Relaxed crystal structures

Mg6SeS5 (C2/m), relaxed in r2SCAN+rVV10:
{"group": "C2/m", "cell": {"a": 6.402, "b": 11.089, "c": 6.4, "beta": 109.46}, "sites": [["Mg", "4i", 0.2569, 0, 0.7462], ["Mg", "8j", 0.245, 0.3293, 0.7474], ["Se", "2a", 0, 0, 0], ["S", "2d", 0, 0.5, 0.5], ["S", "4g", 0, 0.3336, 0], ["S", "4h", 0, 0.1666, 0.5]]}

K2MgSnTe4 (I-42m), relaxed in r2SCAN+rVV10:
{"group": "I-42m", "cell": {"a": 8.625, "c": 7.274}, "sites": [["K", "4c", 0, 0.5, 0], ["Mg", "2a", 0, 0, 0], ["Sn", "2b", 0, 0, 0.5], ["Te", "8i", 0.1754, 0.1754, 0.2568]]}

Mg2CdZn2S5 (I-4m2), relaxed in r2SCAN+rVV10:
{"group": "I-4m2", "cell": {"a": 3.929, "c": 28.015}, "sites": [["Mg", "4e", 0, 0, 0.3931], ["Cd", "2a", 0, 0, 0], ["Zn", "4e", 0, 0, 0.2041], ["S", "2c", 0, 0.5, 0.25], ["S", "4f", 0, 0.5, 0.0562], ["S", "4f", 0, 0.5, 0.6579]]}

Mg2CdZn2S5 (Cm), relaxed in r2SCAN+rVV10:
{"group": "Cm", "cell": {"a": 6.83, "b": 19.763, "c": 6.407, "beta": 89.93}, "sites": [["Cd", "2a", 0.3333, 0, 0], ["Zn", "4b", 0.3355, 0.2011, 0.0003], ["Mg", "4b", 0.3423, 0.3948, -0.0007], ["Cd", "2a", 0.6761, 0, 0.4995], ["Mg", "4b", 0.6682, 0.2037, 0.4983], ["Zn", "4b", 0.6724, 0.3987, 0.5007], ["S", "2a", 0.3184, 0, 0.3955], ["S", "4b", 0.335, 0.1958, 0.3657], ["S", "4b", 0.3514, 0.3944, 0.3792], ["S", "2a", 0.6895, 0, 0.8949], ["S", "4b", 0.6604, 0.2044, 0.8808], ["S", "4b", 0.6755, 0.3933, 0.8647]]}
